Relaxed structures from a DFT study of F on O's site in a stack of amorphous HfO2 and amorphous SiO2 between TiN(001) electrodes with 1.7 more O per nm²

They can include metastable forms and reference structures, such as a clean host or a free molecule. Learned potentials proposed many of the starting structures, and made any amorphous part.

A periodic cell (FHf35N65O121Si24Ti65), relaxed in r2SCAN:
311
Lattice="10.79 0 0 0 10.79 0 -0.2897 2.055 31.5144" pbc="T T T"
N 6.363 0.293 0.047
N 5.514 4.417 0.023
N 0.544 7.724 0.01
N 8.84 9.411 0.036
N 2.223 10.225 0.036
N 3.909 1.944 0.054
N 8.036 2.741 0.105
Ti 3.464 4.015 0.147
N 9.678 5.277 0.077
Ti 0.981 5.694 0.14
Ti 5.094 6.492 0.147
N 7.166 6.88 0.069
Ti 2.625 8.142 0.144
N 4.663 8.551 0.059
Ti 4.29 10.629 0.084
Ti 5.939 2.33 0.17
Ti 6.39 0.263 2.147
N 8.451 0.688 2.102
Ti 10.526 1.099 2.08
N 1.79 1.515 2.086
Ti 3.839 1.907 2.136
N 5.955 2.339 2.133
Ti 8.085 2.747 2.12
N 10.105 3.175 2.088
Ti 1.348 3.538 2.133
N 3.453 4.002 2.122
N 7.608 4.825 2.106
Ti 9.642 5.246 2.124
N 0.955 5.665 2.108
Ti 3.032 6.08 2.126
N 5.119 6.498 2.122
Ti 7.221 6.923 2.12
N 9.261 7.333 2.095
Ti 0.496 7.774 2.137
N 2.61 8.165 2.117
N 6.786 8.987 2.095
Ti 8.852 9.414 2.11
N 0.129 9.828 2.073
Ti 2.184 10.273 2.114
N 4.29 10.647 2.123
Ti 5.574 4.425 2.167
Ti 4.72 8.59 2.156
N 10.514 1.107 4.239
Ti 5.949 2.332 4.223
N 1.37 3.587 4.232
Ti 3.442 4.003 4.225
N 5.533 4.419 4.243
N 9.674 5.25 4.226
Ti 0.97 5.674 4.205
Ti 5.104 6.498 4.212
N 7.193 6.908 4.245
N 0.547 7.753 4.222
Ti 2.618 8.161 4.233
N 4.708 8.574 4.246
Ti 6.792 8.996 4.234
N 8.855 9.407 4.217
Ti 0.133 9.832 4.25
Ti 4.284 10.655 4.245
N 6.37 11.056 4.249
Ti 8.438 0.692 4.298
Ti 1.797 1.515 4.296
N 3.861 1.931 4.263
N 8.024 2.758 4.254
Ti 10.09 3.167 4.282
Ti 7.61 4.828 4.272
N 3.037 6.084 4.252
Ti 9.266 7.328 4.275
N 2.206 10.242 4.263
Ti 1.346 3.598 6.343
N 3.439 4.011 6.33
Ti 5.529 4.423 6.318
Ti 9.669 5.242 6.317
N 0.958 5.676 6.347
N 5.114 6.496 6.323
N 9.267 7.325 6.35
Ti 0.566 7.76 6.314
N 2.635 8.166 6.34
Ti 4.718 8.571 6.332
Ti 8.866 9.41 6.324
N 8.435 0.687 6.38
Ti 10.514 1.097 6.377
N 1.785 1.522 6.387
Ti 3.86 1.942 6.426
N 5.938 2.339 6.35
Ti 8.003 2.766 6.402
N 10.079 3.172 6.392
N 7.598 4.83 6.366
Ti 3.058 6.09 6.402
Ti 7.163 6.898 6.392
N 6.79 8.986 6.39
N 0.139 9.825 6.376
Ti 2.207 10.235 6.418
N 4.289 10.646 6.375
Ti 6.364 11.042 6.353
Ti 9.323 7.326 8.338
Ti 8.407 0.636 8.442
Ti 1.732 1.58 8.444
Ti 5.913 2.355 8.432
Ti 10.089 3.231 8.44
Ti 3.422 4.03 8.377
N 5.504 4.428 8.379
Ti 7.59 4.799 8.442
N 9.672 5.255 8.419
Ti 0.894 5.699 8.428
Ti 5.127 6.506 8.393
N 0.549 7.75 8.432
Ti 2.634 8.16 8.412
N 4.747 8.58 8.413
N 8.876 9.387 8.41
Ti 4.363 10.578 8.394
N 3.838 1.924 8.548
N 1.329 3.63 8.46
N 3.034 6.089 8.524
Ti 6.828 9.029 8.514
Ti 0.1 9.762 8.46
N 6.356 11.045 8.482
N 10.513 1.102 8.571
N 8.001 2.752 8.619
N 7.214 6.9 8.553
N 2.248 10.236 8.729
O 2.87 8.082 10.45
O 8.501 0.686 10.498
O 5.819 2.498 10.498
O 7.593 4.797 10.521
O 0.167 9.869 10.501
O 1.65 1.914 10.612
O 3.098 4.025 10.579
O 0.964 5.818 10.601
O 5.135 6.454 10.568
F 9.252 7.09 10.578
O 7.216 8.853 10.626
Hf 3.845 2.107 10.687
O 10.072 3.045 10.71
Hf 3.187 6.116 10.667
Hf 7.052 6.771 10.717
Hf 7.766 2.776 10.897
Hf 2.163 9.822 10.993
Hf 10.579 0.988 11.081
O 3.979 10.842 11.207
Hf 1.007 3.93 11.401
Hf 7.926 10.129 12.04
Hf 10.54 7.077 12.167
O 1.413 8.147 12.443
O 6.817 1.114 12.481
O 1.329 11.085 12.495
O 2.638 5.499 12.639
O 9.44 1.032 12.735
O 10.481 5.043 12.672
O 3.833 2.124 12.757
O 7.99 3.44 12.847
O 7.184 6.642 12.833
O 9.381 8.748 12.758
O 6.121 9.489 12.927
O 5.122 4.444 13.163
Hf 4.937 11.169 13.178
O 1.379 3.156 13.47
Hf 6.88 4.817 13.814
O 4.229 7.689 13.842
Hf 2.39 7.147 13.884
Hf 3.408 3.901 13.969
Hf 8.052 1.728 14.092
O 10.552 6.975 14.224
Hf 6.185 7.903 14.185
Hf 1.857 1.043 14.288
O 3.373 10.367 14.284
O 8.222 10.37 14.403
Hf -0.09 4.654 14.641
Hf 9.84 8.985 14.797
O 5.962 11.624 14.937
O 0.232 10.718 14.999
O 3.52 2.094 15.107
O 9.698 2.89 15.058
O 1.842 5.46 15.058
O 6.794 3.221 15.185
O 6.107 6.151 15.228
O 1.766 8.38 15.405
O 8.585 5.158 15.491
O 8.031 8.089 15.476
O 4.242 4.256 15.815
O 5.55 9.073 15.79
Hf 3.562 9.217 16.117
O 8.204 1.434 16.246
O 1.281 2.026 16.217
Hf 5.121 2.286 16.265
Hf 7.143 10.314 16.27
Hf 10.269 1.116 16.548
O 3.507 7.036 16.5
O -0.018 5.296 16.745
O 10.344 7.878 16.701
Hf 8.22 3.484 16.786
Hf 1.427 6.8 16.817
Hf 5.036 5.731 16.863
Hf 8.653 6.692 16.901
O 9.22 10.077 16.898
O 3.153 10.885 16.97
O 6.24 3.915 17.523
O 6.092 11.591 17.531
O 9.891 2.77 17.738
O 6.754 6.778 17.71
Hf 2.251 1.59 17.979
O 4.108 2.564 18.112
O 0.522 11.065 18.111
O 1.494 8.456 18.191
O 7.021 9.358 18.163
O 8.691 4.964 18.269
Hf 10.328 9.214 18.398
O 4.157 8.993 18.514
Hf 0.081 4.294 18.602
O 1.625 5.785 18.628
O 4.489 6.236 18.757
O 9.161 7.462 18.985
O 1.506 3.109 19.084
Hf 5.764 7.95 19.062
O 7.54 2.146 19.171
Hf 5.817 3.097 19.32
Hf 7.042 11.012 19.338
Hf 2.543 9.191 19.713
O 9.021 10.346 19.904
O 2.74 11.33 19.867
Hf 2.963 5.75 20.112
Hf 8.429 5.936 20.124
O 5.338 12.028 20.146
O 0.47 9.317 20.379
O 10.171 4.788 20.55
O 7.047 4.334 20.561
O 4.59 4.503 20.629
O 6.322 6.693 20.629
O 6.313 9.4 20.611
O 3.092 7.603 20.699
Si 3.928 11.717 20.895
Si 10.027 10.05 21.173
Si 5.895 5.252 21.286
O 1.736 5.152 21.57
O 4.147 10.268 21.631
O 3.741 2.155 21.925
O 10.574 11.35 21.924
Si 0.311 4.548 21.958
O 8.425 6.24 22.042
Si 5.694 9.831 22.04
O 0.415 2.98 22.296
O 9.304 9.085 22.26
O 6.539 11.142 22.509
O 5.761 5.208 22.876
Si 0.456 1.549 23.003
O 5.65 8.748 23.221
O 10.379 5.189 23.256
O 1.985 11.884 23.329
Si 3.369 1.895 23.514
O 6.576 2.806 23.5
Si 8.939 5.897 23.523
O 0.657 8.494 23.593
Si 9.829 8.666 23.752
Si 6.236 12.052 23.843
O 3.199 9.216 24.021
Si 6.419 4.321 24.083
O 4.632 11.861 24.12
O 7.884 4.964 24.341
O 9.143 7.309 24.277
O 10.505 12.219 24.43
O 3.191 3.193 24.451
Si 4.625 8.578 24.465
Si 1.768 8.902 24.706
O 4.343 7.017 24.78
O 9.548 9.827 24.831
O 7.097 11.489 25.044
O 5.411 4.267 25.353
Si -0.215 10.931 25.444
O 1.248 10.224 25.458
O 1.966 7.669 25.74
Si 3.859 3.925 25.759
O 5.146 9.208 25.86
O 2.977 5.245 26.047
Si 3.301 6.799 26.031
Si 7.161 11.589 26.672
O 10.25 11.368 26.928
O 7.869 2.219 26.959
O 7.871 10.214 27.146
O 3.761 3.136 27.15
O 5.626 11.736 27.182
O 4.008 7.382 27.376
Si 4.919 8.737 27.427
O 8.201 4.819 27.588
O 8.665 7.505 27.61
O 1.695 12.459 27.625
O 10.175 3.025 27.824
Si 8.574 3.277 27.978
Si 0.116 12.38 28.022
O 6.316 8.481 28.15
Si 7.905 8.89 28.111
O 4.158 9.904 28.275
Si 2.825 2.563 28.363
Si 8.523 6.131 28.529
Si 4.994 11.286 28.607
O 3.92 12.402 29.198
O 2.085 3.531 29.396
O 9.785 5.648 29.444
O 8.079 2.919 29.469
O 8.663 9.297 29.471
O -0.094 11.811 29.492
O 7.324 6.508 29.556
O 6.226 11.065 29.581
Ti 8.128 2.773 31.289
Ti 1.596 3.583 31.266
Ti 9.87 5.27 31.27
Ti 8.935 9.357 31.285
Ti -0.151 11.854 31.342
Ti 7.269 6.849 31.367
Ti 6.483 11.067 31.445
N 10.252 3.192 31.507
N 1.114 5.644 31.506
N 2.748 8.136 31.492

A periodic cell (FHf35N65O121Si24Ti65), relaxed in r2SCAN:
311
Lattice="10.79 0 0 0 10.79 0 -0.2897 2.055 31.5144" pbc="T T T"
N 6.397 0.286 0.034
N 5.548 4.412 0.014
N 0.575 7.719 0.013
N 8.87 9.402 0.034
N 2.257 10.218 0.032
N 3.944 1.939 0.05
N 8.066 2.734 0.095
Ti 3.497 4.013 0.14
N 9.713 5.273 0.071
Ti 1.013 5.69 0.135
Ti 5.126 6.489 0.14
N 7.199 6.874 0.066
Ti 2.658 8.135 0.143
N 4.696 8.545 0.056
Ti 4.324 10.616 0.075
Ti 5.973 2.324 0.157
Ti 6.422 0.253 2.135
N 8.485 0.682 2.093
Ti 10.561 1.093 2.067
N 1.825 1.51 2.071
Ti 3.872 1.9 2.129
N 5.989 2.334 2.118
Ti 8.121 2.744 2.113
N 10.139 3.171 2.079
Ti 1.382 3.536 2.124
N 3.487 3.999 2.113
N 7.641 4.82 2.097
Ti 9.675 5.246 2.116
N 0.988 5.66 2.107
Ti 3.062 6.079 2.122
N 5.151 6.493 2.12
Ti 7.253 6.918 2.118
N 9.294 7.327 2.093
Ti 0.532 7.763 2.131
N 2.643 8.158 2.123
Ti 4.751 8.58 2.147
N 6.818 8.98 2.089
Ti 8.887 9.405 2.104
N 0.162 9.821 2.074
Ti 2.221 10.261 2.11
N 4.323 10.639 2.115
Ti 5.606 4.422 2.156
N 10.549 1.101 4.22
N 3.898 1.929 4.239
Ti 5.987 2.328 4.216
N 8.061 2.753 4.236
N 1.406 3.582 4.217
Ti 3.478 4.008 4.209
N 5.567 4.417 4.234
N 9.708 5.244 4.219
Ti 1.006 5.67 4.21
Ti 5.131 6.497 4.215
N 7.223 6.902 4.238
N 0.577 7.744 4.234
Ti 2.647 8.15 4.237
N 4.738 8.567 4.247
Ti 6.821 8.99 4.232
N 8.885 9.397 4.209
Ti 4.322 10.643 4.232
N 6.406 11.05 4.236
Ti 8.474 0.684 4.282
Ti 1.832 1.51 4.279
Ti 10.127 3.162 4.269
Ti 7.643 4.822 4.261
N 3.068 6.081 4.259
Ti 9.298 7.321 4.275
Ti 0.166 9.821 4.252
N 2.24 10.234 4.255
N 1.828 1.52 6.349
N 5.981 2.339 6.325
Ti 1.392 3.596 6.319
N 3.477 4.014 6.322
Ti 5.566 4.428 6.312
Ti 9.701 5.233 6.312
N 5.141 6.497 6.334
N 9.292 7.315 6.339
Ti 0.587 7.751 6.349
Ti 8.886 9.396 6.313
N 0.166 9.816 6.349
Ti 6.405 11.036 6.334
N 8.474 0.681 6.365
Ti 10.555 1.088 6.357
Ti 3.908 1.941 6.378
Ti 8.046 2.765 6.368
N 10.122 3.165 6.379
N 7.634 4.825 6.361
N 0.99 5.671 6.351
Ti 3.085 6.094 6.427
Ti 7.193 6.889 6.372
N 2.659 8.16 6.356
Ti 4.738 8.568 6.35
N 6.815 8.976 6.387
Ti 2.249 10.229 6.403
N 4.33 10.643 6.35
Ti 9.304 7.294 8.321
Ti 8.44 0.637 8.427
Ti 1.788 1.597 8.391
Ti 5.997 2.363 8.389
Ti 10.147 3.206 8.435
N 1.384 3.61 8.431
Ti 3.445 4.071 8.379
N 5.542 4.434 8.366
Ti 7.636 4.787 8.449
N 9.705 5.235 8.408
Ti 0.934 5.657 8.426
Ti 5.149 6.516 8.411
Ti 2.643 8.142 8.415
N 8.901 9.377 8.404
Ti 0.104 9.785 8.391
Ti 4.442 10.59 8.365
N 3.908 1.944 8.478
N 0.539 7.744 8.544
N 4.75 8.583 8.464
Ti 6.854 9.014 8.526
N 6.411 11.048 8.462
N 10.563 1.084 8.559
N 8.065 2.747 8.602
N 3.06 6.112 8.6
N 7.23 6.882 8.559
N 2.304 10.226 8.625
O 1.859 1.509 10.449
O 5.926 2.507 10.405
O 7.619 4.779 10.497
F 9.255 7.031 10.535
O 0.237 9.781 10.485
O 8.567 11.458 10.49
Hf 3.953 2.188 10.615
O 3.139 4.059 10.576
O 0.985 5.89 10.605
O 5.135 6.512 10.569
O 7.172 8.822 10.6
O 10.208 3.038 10.697
O 2.405 8.12 10.729
Hf 3.208 6.116 10.779
Hf 7.084 6.737 10.798
Hf 2.377 10.185 10.787
Hf 7.813 2.752 10.981
Hf 10.61 1.01 11.081
O 4.198 10.898 11.124
Hf 0.224 7.849 11.182
Hf 0.847 4.143 11.723
Hf 7.836 10.147 12.008
O 1.328 10.975 12.442
O 6.871 1.184 12.451
O 9.404 8.875 12.467
O 4.187 2.239 12.592
O 9.527 1.264 12.701
O 2.509 5.416 12.711
O 7.94 3.535 12.866
O 10.409 4.997 12.878
O 7.095 6.667 12.861
O 6.064 9.555 12.921
O 0.894 7.917 13.011
O 5.108 4.587 13.091
O 1.578 2.896 13.245
Hf 4.887 11.237 13.277
O 4.123 7.562 13.442
Hf 3.473 3.771 13.812
Hf 6.813 4.831 13.923
Hf 8.09 1.795 14.091
Hf 2.341 7.069 14.068
Hf 5.93 7.903 14.089
O 3.277 10.307 14.24
Hf 1.745 0.963 14.286
O 8.274 10.395 14.278
Hf 9.818 8.875 14.47
O 3.564 1.931 14.829
Hf 10.311 4.923 14.839
O 9.781 6.877 14.788
O 5.962 11.562 14.925
O 0.09 10.686 15.029
O 9.631 2.967 15.077
O 6.648 3.157 15.199
O 1.465 5.59 15.185
O 5.935 6.211 15.208
O 7.887 8.33 15.534
O 1.672 8.469 15.476
O 4.074 4.163 15.741
O 8.28 5.085 15.697
O 5.35 9.076 15.7
O 8.186 1.398 16.131
O 1.278 1.966 16.198
Hf 7.115 10.261 16.163
Hf 4.946 2.143 16.292
O 3.379 7.012 16.292
Hf 3.462 9.312 16.252
Hf 10.211 1.13 16.577
Hf 4.895 5.676 16.81
Hf 8.595 6.822 16.829
O 10.227 8.199 16.823
Hf 8.023 3.378 16.942
Hf 1.224 6.959 16.904
O 3.35 11.161 16.876
O 10.478 5.57 16.961
O 6.062 11.577 17.445
O 6.057 3.935 17.52
O 8.88 10.435 17.503
O 9.875 2.811 17.704
O 6.629 6.74 17.672
Hf 2.164 1.626 18.039
O 6.78 9.297 18.07
O 0.539 11.062 18.121
O 4.031 2.583 18.175
O 1.444 8.51 18.301
O 8.56 4.903 18.394
O 4.008 9.014 18.445
O 1.516 5.814 18.64
Hf 10.224 9.302 18.55
Hf -0.059 4.361 18.654
O 4.315 6.258 18.657
O 7.51 2.207 18.909
O 9.045 7.495 19.021
Hf 5.636 7.915 19.008
O 1.434 3.171 19.067
Hf 7.147 10.959 19.153
Hf 5.755 3.085 19.312
Hf 2.501 9.197 19.819
O 2.764 11.339 19.864
Hf 2.88 5.738 20.09
Hf 8.313 5.958 20.124
O 8.985 10.367 20.087
O 5.42 11.979 20.093
O 0.452 9.351 20.506
O 6.342 9.372 20.537
O 6.961 4.268 20.614
O 4.503 4.507 20.586
O 10.09 4.801 20.605
O 6.224 6.638 20.583
O 3.127 7.583 20.708
Si 4.005 11.689 20.849
Si 5.808 5.213 21.286
Si 10.002 10.06 21.322
O 1.672 5.182 21.58
O 4.18 10.227 21.573
O 3.826 2.113 21.904
Si 0.252 4.577 21.987
Si 5.742 9.79 21.974
O 10.532 11.372 22.049
O 8.332 6.272 22.067
O 0.388 3.014 22.363
O 9.285 9.072 22.377
O 6.548 11.104 22.498
O 5.674 5.163 22.877
Si 0.467 1.587 23.073
O 5.659 8.713 23.17
O 10.324 5.229 23.279
O 2.006 11.905 23.304
Si 3.41 1.878 23.488
O 6.561 2.777 23.492
Si 8.873 5.917 23.529
O 0.647 8.438 23.665
Si 6.245 12.014 23.826
Si 9.825 8.635 23.85
O 3.207 9.175 23.992
Si 6.388 4.293 24.066
O 4.643 11.822 24.122
O 7.836 4.955 24.336
O 9.091 7.296 24.348
O 3.226 3.179 24.426
Si 4.645 8.55 24.423
O -0.218 12.24 24.528
Si 1.795 8.877 24.726
O 4.367 6.993 24.764
O 9.59 9.819 24.913
O 7.123 11.474 25.029
O 5.423 4.241 25.367
O 1.307 10.217 25.468
Si -0.158 10.92 25.494
Si 3.871 3.903 25.748
O 2.015 7.665 25.779
O 5.169 9.185 25.823
O 2.997 5.227 26.047
Si 3.344 6.777 26.029
Si 7.197 11.585 26.651
O 7.914 2.21 26.944
O 10.297 11.321 26.987
O 3.776 3.111 27.139
O 7.904 10.215 27.142
O 5.666 11.736 27.176
O 4.072 7.352 27.368
Si 4.962 8.721 27.394
O 8.245 4.812 27.584
O 8.715 7.503 27.609
O 1.728 12.431 27.647
O 10.214 3.011 27.827
Si 8.613 3.267 27.966
Si 0.151 12.368 28.044
O 6.359 8.471 28.122
Si 7.944 8.888 28.096
O 4.201 9.888 28.248
Si 2.861 2.543 28.362
Si 8.566 6.126 28.519
Si 5.03 11.27 28.59
O 3.959 12.385 29.196
O 2.124 3.518 29.396
O 9.824 5.643 29.441
O 8.114 2.91 29.459
O 7.364 6.503 29.547
O 8.693 9.293 29.465
O -0.063 11.814 29.517
O 6.255 11.045 29.575
Ti 8.158 2.766 31.278
Ti 1.629 3.578 31.254
Ti 9.906 5.266 31.265
Ti 8.966 9.352 31.273
Ti 7.3 6.842 31.354
Ti 6.517 11.059 31.432
Ti -0.116 11.847 31.354
N 10.288 3.188 31.505
N 1.148 5.638 31.497
N 2.781 8.131 31.487
